Relaxed structures: NaBaTeF

In NaBaTeF, every Na atom was replaced by Li, K, Rb or Cs. Each began in the structure of NaBaTeF, and the atoms and the lattice relaxed within its symmetry.

NaBaTeF (P4/nmm), relaxed in PBEsol (Quantum ESPRESSO):
{"group": "P4/nmm", "origin": 2, "cell": {"a": 4.607, "c": 10.121}, "sites": [["Ba", "2c", 0.25, 0.25, 0.6321], ["F", "2b", 0.25, 0.75, 0.5], ["Na", "2a", 0.25, 0.75, 0], ["Te", "2c", 0.25, 0.25, 0.2006]]}

LiBaTeF (P4/nmm), relaxed in HSE06 (VASP):
{"group": "P4/nmm", "origin": 2, "cell": {"a": 4.496, "c": 9.771}, "sites": [["Ba", "2c", 0.25, 0.25, 0.6473], ["F", "2b", 0.25, 0.75, 0.5], ["Li", "2a", 0.25, 0.75, 0], ["Te", "2c", 0.25, 0.25, 0.1688]]}

LiBaTeF (P4/nmm), relaxed in r2SCAN (VASP):
{"group": "P4/nmm", "origin": 2, "cell": {"a": 4.514, "c": 9.701}, "sites": [["Ba", "2c", 0.25, 0.25, 0.6461], ["F", "2b", 0.25, 0.75, 0.5], ["Li", "2a", 0.25, 0.75, 0], ["Te", "2c", 0.25, 0.25, 0.1704]]}

KBaTeF (P4/nmm), relaxed in PBEsol (Quantum ESPRESSO):
{"group": "P4/nmm", "origin": 2, "cell": {"a": 4.763, "c": 10.531}, "sites": [["Ba", "2c", 0.25, 0.25, 0.6152], ["F", "2b", 0.25, 0.75, 0.5], ["K", "2a", 0.25, 0.75, 0], ["Te", "2c", 0.25, 0.25, 0.2255]]}

KBaTeF (P4/nmm), relaxed in r2SCAN (VASP):
{"group": "P4/nmm", "origin": 2, "cell": {"a": 4.821, "c": 10.657}, "sites": [["Ba", "2c", 0.25, 0.25, 0.6132], ["F", "2b", 0.25, 0.75, 0.5], ["K", "2a", 0.25, 0.75, 0], ["Te", "2c", 0.25, 0.25, 0.225]]}

RbBaTeF (P4/nmm), relaxed in PBEsol (Quantum ESPRESSO):
{"group": "P4/nmm", "origin": 2, "cell": {"a": 4.847, "c": 10.652}, "sites": [["Ba", "2c", 0.25, 0.25, 0.6076], ["F", "2b", 0.25, 0.75, 0.5], ["Rb", "2a", 0.25, 0.75, 0], ["Te", "2c", 0.25, 0.25, 0.2355]]}

RbBaTeF (P4/nmm), relaxed in r2SCAN (VASP):
{"group": "P4/nmm", "origin": 2, "cell": {"a": 4.904, "c": 10.803}, "sites": [["Ba", "2c", 0.25, 0.25, 0.6054], ["F", "2b", 0.25, 0.75, 0.5], ["Rb", "2a", 0.25, 0.75, 0], ["Te", "2c", 0.25, 0.25, 0.2356]]}

CsBaTeF (P4/nmm), relaxed in PBEsol (Quantum ESPRESSO):
{"group": "P4/nmm", "origin": 2, "cell": {"a": 4.937, "c": 10.751}, "sites": [["Ba", "2c", 0.25, 0.25, 0.6], ["Cs", "2a", 0.25, 0.75, 0], ["F", "2b", 0.25, 0.75, 0.5], ["Te", "2c", 0.25, 0.25, 0.2451]]}

CsBaTeF (P4/nmm), relaxed in r2SCAN (VASP):
{"group": "P4/nmm", "origin": 2, "cell": {"a": 5.03, "c": 10.908}, "sites": [["Ba", "2c", 0.25, 0.25, 0.5955], ["Cs", "2a", 0.25, 0.75, 0], ["F", "2b", 0.25, 0.75, 0.5], ["Te", "2c", 0.25, 0.25, 0.2468]]}
